Relaxed structures from a DFT study of interstitial H near the interface of pseudomorphic Al0.25Ga0.75N on GaN(0001)

They can include metastable forms and reference structures, such as a clean host or a free molecule. Learned potentials proposed many of the starting structures, and made any amorphous part.

A periodic cell (Al40Ga280HN320, charge -1), relaxed in HSE06:
641
Lattice="12.7344 11.0283 0 -12.7344 11.0283 0 0 0 25.7721" pbc="T T T"
N 6.292 7.309 0.599
N 7.96 10.191 0.643
N -3.112 18.34 0.644
N -0.009 1.834 0.716
N -4.778 4.6 0.714
N -1.59 4.601 0.714
N 1.583 4.59 0.714
N 4.764 4.578 0.711
N -6.367 7.356 0.669
N -3.186 7.359 0.714
N -0.006 7.355 0.669
N 3.164 7.351 0.711
N -11.152 10.104 0.716
N -7.964 10.111 0.715
N -4.775 10.113 0.715
N -1.593 10.111 0.715
N 1.603 10.104 0.716
N 4.808 10.087 0.731
N 11.105 10.088 0.73
N -9.559 12.86 0.67
N -6.368 12.877 0.717
N -3.185 12.874 0.672
N 0.006 12.862 0.715
N 3.191 12.86 0.672
N 6.359 12.887 0.71
N 9.557 12.885 0.665
N -1.578 15.605 0.711
N 1.595 15.619 0.714
N 4.775 15.629 0.714
N -4.778 15.662 0.731
N 0.019 18.377 0.665
N 3.188 18.386 0.714
Ga -3.182 3.676 1.337
Ga -0.006 3.67 1.349
Ga 3.178 3.665 1.337
Ga -4.781 6.439 1.337
Ga -1.589 6.44 1.338
Ga 1.579 6.435 1.337
Ga 4.763 6.426 1.323
Ga -9.558 9.193 1.349
Ga -6.369 9.189 1.337
Ga -3.184 9.195 1.35
Ga 0.005 9.187 1.336
Ga -11.147 11.945 1.337
Ga 1.604 11.945 1.338
Ga 4.784 11.928 1.337
Ga 11.122 11.928 1.336
Ga -7.964 11.956 1.336
Ga -4.772 11.959 1.337
Ga -1.598 11.956 1.336
Ga 7.963 11.97 1.321
Ga -3.196 14.721 1.337
Ga 3.188 14.693 1.336
Ga -1.57 17.453 1.321
Ga 1.593 17.464 1.337
Ga 4.78 17.468 1.338
Ga -0.027 20.211 1.337
Ga 6.473 9.121 1.37
Ga 9.444 9.129 1.379
Ga 3.209 9.188 1.35
Ga -6.357 14.727 1.351
Ga 0.004 14.698 1.35
Ga 6.364 14.71 1.35
Ga -4.783 17.588 1.37
H 7.947 8.265 2.021
N -3.185 3.676 3.296
N -0.001 3.68 3.303
N 3.182 3.674 3.297
N -4.778 6.436 3.295
N -1.592 6.435 3.296
N 1.588 6.435 3.296
N 4.777 6.435 3.291
N -9.549 9.19 3.303
N -6.368 9.188 3.295
N -3.186 9.19 3.303
N -0.005 9.187 3.295
N 3.171 9.192 3.307
N -11.141 11.949 3.297
N -7.964 11.945 3.295
N -4.775 11.946 3.297
N -1.593 11.945 3.295
N 1.591 11.949 3.297
N 7.959 11.948 3.289
N 4.766 11.958 3.299
N 11.145 11.957 3.298
N -6.373 14.694 3.307
N -3.18 14.692 3.299
N 0 14.704 3.304
N 3.182 14.707 3.295
N 6.366 14.707 3.304
N -1.592 17.463 3.289
N 1.59 17.463 3.296
N 4.777 17.464 3.296
N 0.009 20.218 3.298
N 6.321 9.214 3.354
N 9.589 9.213 3.356
N -4.778 17.41 3.354
Ga -0.001 1.841 3.929
Ga -4.776 4.595 3.93
Ga -1.594 4.596 3.93
Ga 1.593 4.597 3.929
Ga 4.777 4.599 3.928
Ga -6.368 7.353 3.934
Ga -3.185 7.352 3.931
Ga 0 7.352 3.934
Ga 3.188 7.353 3.928
Ga 6.377 7.359 3.933
Ga -11.142 10.109 3.93
Ga -7.96 10.109 3.93
Ga -4.778 10.11 3.93
Ga -1.592 10.109 3.93
Ga 1.586 10.109 3.93
Ga 4.754 10.122 3.948
Ga 7.955 10.098 3.929
Ga 11.16 10.12 3.945
Ga -9.552 12.867 3.934
Ga -6.372 12.862 3.93
Ga -3.182 12.863 3.933
Ga -0.001 12.866 3.93
Ga 3.181 12.871 3.933
Ga 6.367 12.861 3.927
Ga 9.548 12.862 3.93
Ga -4.776 15.6 3.949
Ga -1.597 15.628 3.927
Ga 1.59 15.626 3.929
Ga 4.774 15.624 3.93
Ga -3.196 18.384 3.929
Ga -0.007 18.382 3.93
Ga 3.181 18.38 3.93
N 0.001 1.841 5.89
N -4.776 4.597 5.889
N -1.593 4.596 5.889
N 1.591 4.596 5.889
N 4.774 4.594 5.89
N -6.368 7.352 5.891
N -3.185 7.352 5.889
N -0.002 7.352 5.891
N 3.181 7.353 5.89
N 6.363 7.351 5.901
N -11.14 10.11 5.89
N -7.959 10.108 5.889
N -4.777 10.108 5.889
N -1.594 10.108 5.889
N 1.586 10.11 5.891
N 4.761 10.118 5.91
N 7.957 10.113 5.898
N 11.154 10.117 5.908
N -9.551 12.866 5.891
N -6.37 12.861 5.891
N -3.184 12.862 5.892
N -0.002 12.866 5.89
N 3.18 12.87 5.892
N 6.365 12.867 5.89
N 9.55 12.868 5.891
N -4.776 15.608 5.911
N -1.593 15.623 5.89
N 1.59 15.625 5.889
N 4.773 15.625 5.889
N -3.183 18.379 5.898
N -0.001 18.381 5.891
N 3.183 18.38 5.889
Ga -3.185 3.676 6.522
Ga 0 3.678 6.523
Ga 3.183 3.677 6.522
Ga -4.776 6.433 6.523
Ga -1.593 6.433 6.523
Ga 1.592 6.434 6.522
Ga 4.775 6.434 6.523
Ga -9.551 9.19 6.523
Ga -6.368 9.191 6.524
Ga -3.185 9.19 6.523
Ga -0.003 9.191 6.524
Ga 3.177 9.191 6.528
Ga 6.362 9.193 6.518
Ga 9.552 9.192 6.518
Ga -11.144 11.948 6.523
Ga -7.961 11.946 6.524
Ga -4.777 11.947 6.524
Ga -1.592 11.946 6.524
Ga 1.59 11.948 6.523
Ga 7.957 11.946 6.523
Ga 4.772 11.952 6.528
Ga 11.143 11.951 6.527
Ga -6.371 14.7 6.528
Ga -3.182 14.701 6.529
Ga -0.002 14.705 6.522
Ga 3.181 14.707 6.523
Ga 6.366 14.704 6.522
Ga -4.776 17.457 6.518
Ga -1.595 17.462 6.523
Ga 1.589 17.462 6.522
Ga 4.773 17.461 6.523
Ga 0.003 20.219 6.527
N -3.185 3.678 8.48
N -0.001 3.677 8.483
N 3.182 3.676 8.481
N -4.776 6.434 8.481
N -1.594 6.434 8.481
N 1.59 6.433 8.481
N 4.772 6.432 8.483
N -9.551 9.19 8.484
N -6.368 9.191 8.481
N -3.185 9.19 8.483
N -0.003 9.19 8.482
N 3.179 9.19 8.489
N 6.364 9.192 8.482
N 9.551 9.191 8.484
N -11.144 11.947 8.481
N -7.96 11.946 8.482
N -4.777 11.946 8.482
N -1.592 11.946 8.482
N 1.59 11.948 8.482
N 4.774 11.951 8.486
N 7.957 11.95 8.483
N 11.142 11.951 8.485
N -6.371 14.702 8.489
N -3.182 14.702 8.486
N 0 14.704 8.483
N 3.182 14.706 8.481
N 6.366 14.706 8.483
N -4.776 17.46 8.482
N -1.591 17.46 8.483
N 1.591 17.462 8.481
N 4.774 17.462 8.481
N 0.002 20.218 8.485
Ga -0.001 1.838 9.117
Ga -4.776 4.596 9.115
Ga -1.594 4.596 9.115
Ga 1.592 4.596 9.115
Ga 4.772 4.596 9.117
Ga -6.369 7.352 9.114
Ga -3.185 7.351 9.116
Ga -0.001 7.352 9.113
Ga 3.182 7.35 9.117
Ga 6.366 7.353 9.109
Ga -11.144 10.11 9.117
Ga -7.959 10.11 9.117
Ga -4.778 10.11 9.117
Ga -1.592 10.11 9.117
Ga 1.588 10.111 9.117
Ga 4.775 10.111 9.113
Ga 7.957 10.11 9.111
Ga 11.143 10.111 9.113
Ga -9.552 12.867 9.113
Ga -6.369 12.864 9.118
Ga -3.184 12.865 9.115
Ga -0.001 12.865 9.116
Ga 3.181 12.868 9.115
Ga 6.367 12.866 9.117
Ga 9.549 12.868 9.114
Ga -4.776 15.624 9.114
Ga -1.593 15.624 9.117
Ga 1.591 15.625 9.115
Ga 4.773 15.625 9.116
Ga -3.185 18.38 9.111
Ga -0.001 18.38 9.114
Ga 3.182 18.379 9.116
N 0 1.836 11.075
N -4.774 4.597 11.074
N -1.595 4.597 11.074
N 1.593 4.597 11.074
N 4.771 4.596 11.075
N -3.185 7.35 11.075
N 3.182 7.349 11.075
N -6.368 7.353 11.069
N -0.002 7.352 11.069
N 6.365 7.352 11.067
N -11.145 10.111 11.075
N -7.957 10.11 11.075
N -4.779 10.11 11.075
N -1.591 10.11 11.075
N 1.587 10.111 11.075
N 4.775 10.112 11.073
N 7.955 10.112 11.072
N 11.145 10.112 11.073
N -9.552 12.866 11.069
N -6.368 12.862 11.076
N -3.185 12.865 11.07
N -0.002 12.864 11.074
N 3.181 12.867 11.07
N 6.366 12.865 11.075
N 9.55 12.868 11.069
N -4.774 15.624 11.074
N -1.595 15.624 11.075
N 1.593 15.625 11.074
N 4.772 15.626 11.074
N -3.184 18.378 11.072
N 0 18.38 11.07
N 3.183 18.378 11.074
Ga -3.185 3.675 11.711
Ga -0.001 3.677 11.699
Ga 3.182 3.674 11.711
Ga -4.779 6.435 11.711
Ga -1.591 6.435 11.711
Ga 1.588 6.434 11.711
Ga 4.776 6.435 11.709
Ga -9.552 9.19 11.7
Ga -6.368 9.188 11.712
Ga -3.185 9.19 11.701
Ga -0.002 9.188 11.712
Ga 3.182 9.191 11.698
Ga 6.366 9.188 11.707
Ga 9.55 9.191 11.695
Ga -11.141 11.949 11.711
Ga -7.962 11.948 11.712
Ga -4.775 11.948 11.712
Ga -1.595 11.948 11.712
Ga 1.592 11.949 11.711
Ga 4.772 11.949 11.709
Ga 7.96 11.949 11.709
Ga 11.14 11.949 11.709
Ga -6.368 14.704 11.698
Ga -3.185 14.702 11.71
Ga -0.001 14.705 11.7
Ga 3.182 14.703 11.711
Ga 6.366 14.705 11.699
Ga -4.779 17.463 11.707
Ga -1.591 17.463 11.709
Ga 1.589 17.463 11.711
Ga 4.776 17.463 11.711
Ga -0.001 20.217 11.71
N -0.002 3.677 13.648
N -9.551 9.191 13.649
N -3.185 9.191 13.649
N 3.182 9.191 13.647
N 9.55 9.191 13.645
N -6.369 14.704 13.647
N 0 14.704 13.648
N 6.366 14.706 13.648
N -3.185 3.643 13.672
N 3.182 3.641 13.672
N -4.807 6.452 13.672
N -1.563 6.451 13.672
N 1.56 6.451 13.672
N 4.804 6.451 13.671
N -6.368 9.156 13.673
N -0.002 9.156 13.673
N 6.366 9.156 13.669
N -11.113 11.965 13.672
N -7.991 11.964 13.673
N -4.746 11.964 13.673
N -1.623 11.964 13.673
N 1.62 11.965 13.672
N 4.744 11.966 13.671
N 7.988 11.966 13.67
N 11.112 11.966 13.671
N -3.184 14.669 13.671
N 3.183 14.67 13.672
N -4.807 17.479 13.669
N -1.562 17.479 13.671
N 1.561 17.479 13.672
N 4.805 17.48 13.672
N 0 20.184 13.671
Ga -0.001 1.84 14.287
Ga -4.778 4.595 14.288
Ga -1.591 4.595 14.288
Ga 1.589 4.594 14.288
Ga 4.776 4.594 14.287
Al -6.368 7.353 14.276
Ga -3.185 7.355 14.289
Al -0.002 7.353 14.275
Ga 3.182 7.354 14.287
Al 6.366 7.352 14.271
Ga -11.142 10.109 14.288
Ga -7.962 10.109 14.29
Ga -4.775 10.109 14.29
Ga -1.595 10.109 14.29
Ga 1.592 10.109 14.288
Ga 4.773 10.109 14.285
Ga 7.959 10.109 14.284
Ga 11.14 10.109 14.285
Al -9.552 12.866 14.275
Ga -6.368 12.868 14.288
Al -3.185 12.866 14.274
Ga -0.001 12.868 14.289
Al 3.182 12.867 14.274
Ga 6.366 12.869 14.286
Al 9.55 12.867 14.273
Ga -4.778 15.623 14.285
Ga -1.591 15.623 14.287
Ga 1.589 15.623 14.288
Ga 4.776 15.623 14.288
Ga -3.185 18.383 14.284
Al -0.001 18.381 14.273
Ga 3.183 18.383 14.289
N 0 1.874 16.243
N -4.807 4.579 16.244
N -1.562 4.579 16.244
N 1.56 4.578 16.244
N 4.804 4.577 16.242
N -6.368 7.353 16.17
N -3.185 7.388 16.246
N -0.002 7.353 16.169
N 3.182 7.387 16.242
N 6.365 7.352 16.165
N -11.113 10.092 16.244
N -7.99 10.092 16.246
N -4.746 10.092 16.246
N -1.623 10.092 16.246
N 1.62 10.092 16.244
N 4.743 10.092 16.241
N 7.988 10.093 16.24
N 11.112 10.092 16.241
N -9.552 12.866 16.169
N -6.368 12.9 16.244
N -3.185 12.865 16.169
N -0.001 12.901 16.245
N 3.182 12.867 16.168
N 6.366 12.903 16.242
N 9.55 12.868 16.167
N -4.807 15.605 16.241
N -1.562 15.605 16.242
N 1.561 15.606 16.244
N 4.804 15.607 16.244
N -3.184 18.415 16.24
N 0 18.381 16.167
N 3.183 18.416 16.245
Ga -3.185 3.669 16.848
Al -0.001 3.676 16.845
Ga 3.182 3.668 16.848
Ga -4.784 6.438 16.85
Ga -1.586 6.438 16.85
Ga 1.583 6.437 16.848
Ga 4.781 6.437 16.845
Al -9.552 9.191 16.846
Al -3.185 9.191 16.847
Ga -0.001 9.183 16.85
Al 3.182 9.191 16.842
Ga 6.366 9.182 16.843
Al 9.55 9.191 16.839
Ga -11.137 11.952 16.849
Ga -7.967 11.952 16.85
Ga 1.598 11.952 16.849
Ga 4.767 11.952 16.846
Ga 7.965 11.952 16.845
Ga 11.135 11.952 16.846
Al -6.368 14.704 16.842
Ga -3.185 14.696 16.846
Al -0.001 14.704 16.844
Ga 3.183 14.696 16.849
Al 6.366 14.705 16.843
Ga -4.784 17.465 16.843
Ga -1.585 17.465 16.845
Ga 1.584 17.466 16.848
Ga 4.782 17.466 16.85
Ga -0.001 20.211 16.846
Ga -6.368 9.183 16.851
Ga -4.769 11.952 16.85
Ga -1.6 11.952 16.85
N -0.002 3.676 18.736
N -9.552 9.191 18.737
N -3.185 9.192 18.738
N 3.181 9.191 18.732
N 9.551 9.191 18.729
N -6.368 14.703 18.732
N 0.001 14.703 18.735
N 6.366 14.707 18.734
N -3.184 3.641 18.803
N 3.181 3.638 18.803
N -4.809 6.453 18.806
N -1.561 6.453 18.806
N 1.556 6.452 18.803
N 4.805 6.451 18.8
N -6.368 9.154 18.807
N -0.001 9.154 18.806
N 6.365 9.153 18.797
N -11.112 11.966 18.805
N -7.993 11.967 18.806
N -4.744 11.967 18.806
N -1.625 11.967 18.806
N 1.624 11.966 18.805
N 4.741 11.967 18.8
N 7.99 11.969 18.8
N 11.11 11.967 18.8
N -3.184 14.666 18.801
N 3.183 14.667 18.805
N -4.809 17.479 18.797
N -1.558 17.479 18.8
N 1.56 17.48 18.803
N 4.807 17.481 18.806
N 0 20.182 18.8
Ga -0.002 1.846 19.412
Ga -4.783 4.592 19.41
Ga -1.586 4.592 19.411
Ga 1.584 4.591 19.411
Ga 4.781 4.589 19.407
Al -6.368 7.353 19.411
Ga -3.185 7.361 19.412
Al -0.001 7.353 19.41
Ga 3.181 7.362 19.407
Al 6.366 7.352 19.401
Ga -11.138 10.105 19.412
Ga -7.968 10.107 19.413
Ga -4.77 10.107 19.413
Ga -1.599 10.106 19.413
Ga 1.599 10.105 19.412
Ga 4.767 10.106 19.406
Ga 7.965 10.106 19.403
Ga 11.135 10.106 19.406
Al -9.553 12.866 19.41
Ga -6.368 12.876 19.413
Al -3.184 12.868 19.411
Ga 0 12.874 19.412
Al 3.184 12.866 19.41
Ga 6.364 12.875 19.407
Al 9.551 12.867 19.405
Ga -4.783 15.619 19.407
Ga -1.586 15.618 19.407
Ga 1.584 15.619 19.411
Ga 4.781 15.62 19.411
Ga -3.184 18.388 19.403
Al 0.001 18.382 19.405
Ga 3.183 18.389 19.412
N -6.368 7.354 21.3
N -0.002 7.354 21.299
N 6.364 7.351 21.285
N -9.553 12.865 21.299
N -3.184 12.868 21.3
N 3.184 12.866 21.299
N 9.554 12.87 21.291
N 0.004 18.383 21.291
N -0.002 1.875 21.368
N -4.809 4.578 21.367
N -1.56 4.578 21.367
N 1.557 4.576 21.367
N 4.806 4.571 21.36
N -3.185 7.391 21.369
N 3.178 7.392 21.36
N -11.113 10.09 21.369
N -7.993 10.092 21.37
N -4.744 10.092 21.37
N -1.624 10.092 21.37
N 1.625 10.09 21.369
N 4.74 10.091 21.358
N 7.991 10.094 21.354
N 11.111 10.092 21.358
N -6.368 12.905 21.369
N 0.001 12.902 21.368
N 6.362 12.907 21.36
N -4.809 15.603 21.359
N -1.559 15.599 21.36
N 1.56 15.604 21.367
N 4.806 15.607 21.367
N -3.181 18.416 21.354
N 3.184 18.419 21.368
Ga -3.184 3.668 21.972
Al -0.002 3.675 21.975
Ga 3.182 3.667 21.973
Ga -4.784 6.438 21.974
Ga -1.585 6.439 21.974
Ga 1.583 6.438 21.973
Ga 4.777 6.434 21.958
Al -9.554 9.192 21.976
Ga -6.369 9.184 21.975
Al -3.184 9.192 21.976
Ga 0.001 9.183 21.976
Al 3.187 9.191 21.977
Ga 6.366 9.181 21.962
Al 9.55 9.191 21.962
Ga 4.769 11.948 21.977
Ga 11.132 11.948 21.976
Ga -11.138 11.951 21.976
Ga -7.968 11.954 21.976
Ga -4.769 11.955 21.976
Ga -1.6 11.954 21.976
Ga 1.601 11.951 21.976
Ga 7.966 11.958 21.959
Al -6.366 14.708 21.977
Ga -3.187 14.7 21.977
Al 0 14.703 21.974
Ga 3.184 14.694 21.975
Al 6.366 14.705 21.973
Ga -4.784 17.465 21.962
Ga -1.579 17.463 21.96
Ga 1.584 17.466 21.973
Ga 4.782 17.467 21.974
Ga -0.006 20.21 21.976
N 9.55 9.19 23.843
N -3.183 3.642 23.926
N 3.179 3.633 23.927
N -0.004 3.674 23.867
N 4.791 6.443 23.9
N -4.811 6.456 23.929
N -1.56 6.456 23.929
N 1.552 6.452 23.927
N 6.368 9.149 23.905
N -9.554 9.193 23.869
N -6.368 9.154 23.931
N -3.184 9.194 23.869
N 0.001 9.153 23.931
N 3.19 9.19 23.868
N -11.113 11.965 23.93
N -7.994 11.97 23.931
N -4.742 11.971 23.931
N -1.627 11.971 23.931
N 1.629 11.965 23.93
N 4.745 11.961 23.931
N 7.993 11.987 23.902
N 11.104 11.962 23.93
N -6.365 14.71 23.869
N -3.188 14.671 23.931
N 0.004 14.701 23.865
N 3.186 14.662 23.93
N 6.366 14.709 23.864
N -4.811 17.483 23.905
N -1.54 17.471 23.902
N 1.563 17.479 23.927
N 4.81 17.484 23.929
N -0.007 20.178 23.93
Ga -0.008 1.838 24.536
Ga -4.781 4.594 24.532
Ga -1.588 4.594 24.533
Ga 1.585 4.591 24.533
Ga 4.777 4.593 24.532
Al 6.352 7.343 24.512
Al -6.368 7.355 24.542
Ga -3.185 7.36 24.533
Al -0.001 7.354 24.542
Ga 3.183 7.355 24.532
Ga -11.148 10.104 24.536
Ga -7.967 10.11 24.534
Ga -4.772 10.112 24.534
Ga -1.595 10.11 24.534
Ga 1.605 10.104 24.537
Ga 7.963 10.12 24.504
Al -9.556 12.865 24.543
Ga -6.367 12.881 24.537
Al -3.185 12.875 24.546
Ga 0.003 12.87 24.535
Al 3.19 12.861 24.545
Ga 6.368 12.872 24.531
Al 9.549 12.869 24.539
Ga -1.586 15.621 24.531
Ga 1.589 15.619 24.533
Ga 4.78 15.622 24.533
Ga -3.172 18.378 24.504
Al 0.001 18.378 24.539
Ga 3.183 18.387 24.534
Ga 4.789 10.095 24.555
Ga 11.119 10.096 24.555
Ga -4.781 15.642 24.556
